Relaxed structures: Fd-3m Si(100) on Pa-3 ZnSe2(100)

5 cells of Si(100) on 2 of ZnSe2(100), with [031] along [011]; the film is strained by +3.4% and +3.4% in the plane and −2.9% along its normal. The learned potential PET-MAD placed the film on the substrate, for up to three pairs of terminations. DFT then relaxed up to 6 Å on each side of the interface, with the rest of the substrate held and the rest of the film rigid, and the same atoms of each slab alone.

The interface (H10Se64Si85Zn32), relaxed in r2SCAN+rVV10:
191
Lattice="6.2798 6.2798 0 -6.2798 6.2798 0 0 0 61.44" pbc="T T F"
Se -0.696 0.822 6.662
Se -2.44 3.956 6.659
Se 3.84 3.956 6.659
Se -0.696 7.102 6.662
Zn -0.212 3.19 7.63
Zn -2.92 6.321 7.624
Zn 3.36 6.321 7.624
Zn -0.212 9.47 7.63
Se 2.442 2.524 7.949
Se 2.442 8.804 7.949
Se -5.579 5.669 7.951
Se 0.701 5.669 7.951
Se -0.703 2.444 9.939
Se -2.431 5.583 9.94
Se 3.848 5.583 9.94
Se -0.703 8.723 9.939
Zn 3.076 3.109 10.456
Zn -6.205 6.249 10.458
Zn 0.075 6.249 10.458
Zn 3.076 9.389 10.456
Se 0.694 3.829 11.242
Se -3.827 6.971 11.241
Se 2.453 6.971 11.241
Se 0.694 10.109 11.242
Se -0.683 0.683 12.996
Se -2.457 3.823 12.996
Se 3.823 3.823 12.996
Se -0.683 6.963 12.996
Zn 0 3.14 13.679
Zn -3.14 6.28 13.679
Zn 3.14 6.28 13.679
Zn 0 9.42 13.679
Se 2.457 2.457 14.362
Se -5.597 5.597 14.362
Se 0.683 5.597 14.362
Se 2.457 8.736 14.362
Se -0.683 2.457 16.136
Se -2.457 5.596 16.136
Se 3.823 5.596 16.136
Se -0.683 8.737 16.136
Zn 0 0 16.819
Zn -3.14 3.14 16.819
Zn 3.14 3.14 16.819
Zn 0 6.28 16.819
Se 0.683 3.823 17.502
Se -3.823 6.963 17.502
Se 2.457 6.963 17.502
Se 0.683 10.103 17.502
Se -0.683 0.683 19.276
Se -2.457 3.823 19.276
Se 3.823 3.823 19.276
Se -0.683 6.963 19.276
Zn 0 3.14 19.959
Zn -3.14 6.28 19.959
Zn 3.14 6.28 19.959
Zn 0 9.42 19.959
Se 2.457 2.457 20.642
Se -5.597 5.597 20.642
Se 0.683 5.597 20.642
Se 2.457 8.736 20.642
Se -0.683 2.457 22.415
Se -2.457 5.596 22.415
Se 3.823 5.596 22.415
Se -0.683 8.737 22.415
Zn 0 0 23.099
Zn -3.14 3.14 23.099
Zn 3.14 3.14 23.099
Zn 0 6.28 23.099
Se 0.683 3.823 23.782
Se -3.823 6.963 23.782
Se 2.457 6.963 23.782
Se 0.683 10.103 23.782
Se 5.545 6.931 25.491
Se -2.498 3.911 25.637
Se -0.607 7.04 25.573
Se -2.348 10.025 25.565
Zn -3.026 6.363 26.092
Zn -0.089 3.107 26.243
Zn 3.11 6.105 26.255
Zn 0.063 9.463 26.358
Se 0.679 5.533 26.829
Se -3.734 8.67 26.934
Se 0.664 11.878 26.868
Se 2.506 8.923 27.179
Se -0.187 2.404 28.632
Se 3.245 5.796 28.78
Zn 5.569 6.407 28.875
Zn 3.362 3.386 29.069
Zn -2.266 3.454 29.096
Se -1.433 5.782 29.087
Se -0.567 9.038 29.27
Zn 1.011 5.948 30.264
Se 0.372 10.993 30.32
Se -2.952 6.654 30.728
Se 1.621 3.535 30.944
Se 3.401 8.498 31.141
Si 0.701 7.194 32.35
Si -0.678 10.982 32.446
Si -1.171 2.564 32.475
Si 3.175 3.998 32.631
Si -1.66 6.579 32.62
Si -0.493 0.575 33.605
Si 0.638 9.302 33.583
Si -1.625 4.484 33.751
Si 2.011 5.728 33.779
Si -2.873 8.23 33.825
Si -3.656 3.763 34.878
Si -4.854 7.495 34.955
Si 0.226 4.972 35.136
Si 3.905 6.388 35.054
Si -1.05 8.804 35.181
Si -4.226 5.63 36.303
Si 3.295 8.249 36.348
Si 0.814 3.07 36.375
Si -0.434 6.883 36.414
Si -1.718 10.741 36.379
Si -1.081 2.518 37.688
Si 2.687 3.774 37.688
Si -2.337 6.286 37.688
Si 1.431 7.542 37.688
Si 0.175 11.31 37.688
Si -0.453 0.634 39.006
Si -1.709 4.402 39.006
Si 2.059 5.658 39.006
Si -2.965 8.17 39.006
Si 0.803 9.426 39.006
Si -3.593 3.774 40.324
Si 0.175 5.03 40.324
Si 3.943 6.286 40.324
Si -4.849 7.542 40.324
Si -1.081 8.798 40.324
Si 0.803 3.146 41.642
Si -4.221 5.658 41.642
Si -0.453 6.914 41.642
Si 3.315 8.17 41.642
Si -1.709 10.682 41.642
Si -1.081 2.518 42.959
Si 2.687 3.774 42.959
Si -2.337 6.286 42.959
Si 1.431 7.542 42.959
Si 0.175 11.31 42.959
Si -0.453 0.634 44.277
Si -1.709 4.402 44.277
Si 2.059 5.658 44.277
Si -2.965 8.17 44.277
Si 0.803 9.426 44.277
Si -3.593 3.774 45.595
Si 0.175 5.03 45.595
Si 3.943 6.286 45.595
Si -4.849 7.542 45.595
Si -1.081 8.798 45.595
Si 0.803 3.146 46.913
Si -4.221 5.658 46.913
Si -0.453 6.914 46.913
Si 3.315 8.17 46.913
Si -1.709 10.682 46.913
Si -1.081 2.518 48.23
Si 2.687 3.774 48.23
Si -2.337 6.286 48.23
Si 1.431 7.542 48.23
Si 0.175 11.31 48.23
Si -0.45 0.635 49.546
Si -1.706 4.402 49.546
Si 2.062 5.658 49.546
Si -2.962 8.17 49.546
Si 0.806 9.426 49.546
Si -3.597 3.798 50.865
Si 0.171 5.054 50.865
Si 3.939 6.31 50.865
Si -4.853 7.566 50.865
Si -1.085 8.822 50.865
Si 0.801 3.175 52.185
Si -4.223 5.687 52.185
Si -0.456 6.943 52.185
Si 3.312 8.199 52.185
Si -1.712 10.711 52.185
Si -0.988 2.259 53.443
Si 2.78 3.515 53.443
Si -2.244 6.027 53.443
Si 1.524 7.283 53.443
Si 0.269 11.051 53.443
H -0.524 0.874 53.712
H -1.78 4.642 53.712
H 1.988 5.897 53.712
H -3.036 8.409 53.712
H 0.732 9.665 53.712
H -1.184 2.845 54.792
H 2.584 4.101 54.792
H -2.44 6.613 54.792
H 1.328 7.869 54.792
H 0.072 11.637 54.792

The strained slab of Fd-3m Si(100) alone (H10Si85), relaxed in r2SCAN+rVV10:
95
Lattice="6.2798 6.2798 0 -6.2798 6.2798 0 0 0 35.84" pbc="T T F"
Si -1.885 2.262 6.75
Si 0.668 7.265 6.848
Si 3.362 4.059 6.856
Si -1.455 6.535 7.285
Si -0.805 11.049 7.312
Si -0.532 0.747 7.936
Si -1.627 4.283 7.971
Si 2.005 5.664 7.972
Si -2.906 8.262 8.001
Si 0.672 9.328 8.01
Si -3.644 3.77 9.239
Si -4.852 7.527 9.24
Si 3.838 6.375 9.342
Si 0.207 4.924 9.369
Si -1.114 8.778 9.486
Si -4.25 5.652 10.603
Si 0.798 3.056 10.674
Si -0.453 6.83 10.686
Si 3.257 8.236 10.67
Si -1.774 10.739 10.675
Si -1.113 2.507 11.987
Si 2.655 3.763 11.987
Si -2.369 6.275 11.987
Si 1.399 7.531 11.987
Si 0.143 11.299 11.987
Si -0.485 0.623 13.305
Si -1.741 4.391 13.305
Si 2.027 5.647 13.305
Si -2.997 8.159 13.305
Si 0.771 9.415 13.305
Si -3.625 3.763 14.623
Si 0.143 5.019 14.623
Si 3.911 6.275 14.623
Si -4.881 7.531 14.623
Si -1.113 8.787 14.623
Si 0.771 3.135 15.941
Si -4.253 5.647 15.941
Si -0.485 6.903 15.941
Si 3.283 8.159 15.941
Si -1.741 10.671 15.941
Si -1.113 2.507 17.258
Si 2.655 3.763 17.258
Si -2.369 6.275 17.258
Si 1.399 7.531 17.258
Si 0.143 11.299 17.258
Si -0.485 0.623 18.576
Si -1.741 4.391 18.576
Si 2.027 5.647 18.576
Si -2.997 8.159 18.576
Si 0.771 9.415 18.576
Si -3.625 3.763 19.894
Si 0.143 5.019 19.894
Si 3.911 6.275 19.894
Si -4.881 7.531 19.894
Si -1.113 8.787 19.894
Si 0.771 3.135 21.212
Si -4.253 5.647 21.212
Si -0.485 6.903 21.212
Si 3.283 8.159 21.212
Si -1.741 10.671 21.212
Si -1.113 2.507 22.529
Si 2.655 3.763 22.529
Si -2.369 6.275 22.529
Si 1.399 7.531 22.529
Si 0.143 11.299 22.529
Si -0.482 0.624 23.845
Si -1.738 4.392 23.845
Si 2.03 5.648 23.845
Si -2.994 8.16 23.845
Si 0.774 9.416 23.845
Si -3.629 3.787 25.164
Si 0.139 5.043 25.164
Si 3.906 6.299 25.164
Si -4.885 7.555 25.164
Si -1.117 8.811 25.164
Si 0.768 3.164 26.484
Si -4.256 5.676 26.484
Si -0.488 6.932 26.484
Si 3.28 8.188 26.484
Si -1.744 10.7 26.484
Si -1.02 2.248 27.741
Si 2.748 3.504 27.741
Si -2.276 6.016 27.741
Si 1.492 7.272 27.741
Si 0.236 11.04 27.741
H -0.556 0.863 28.011
H -1.812 4.631 28.011
H 1.955 5.887 28.011
H -3.068 8.399 28.011
H 0.699 9.655 28.011
H -1.216 2.835 29.091
H 2.552 4.091 29.091
H -2.472 6.603 29.091
H 1.296 7.859 29.091
H 0.04 11.627 29.091
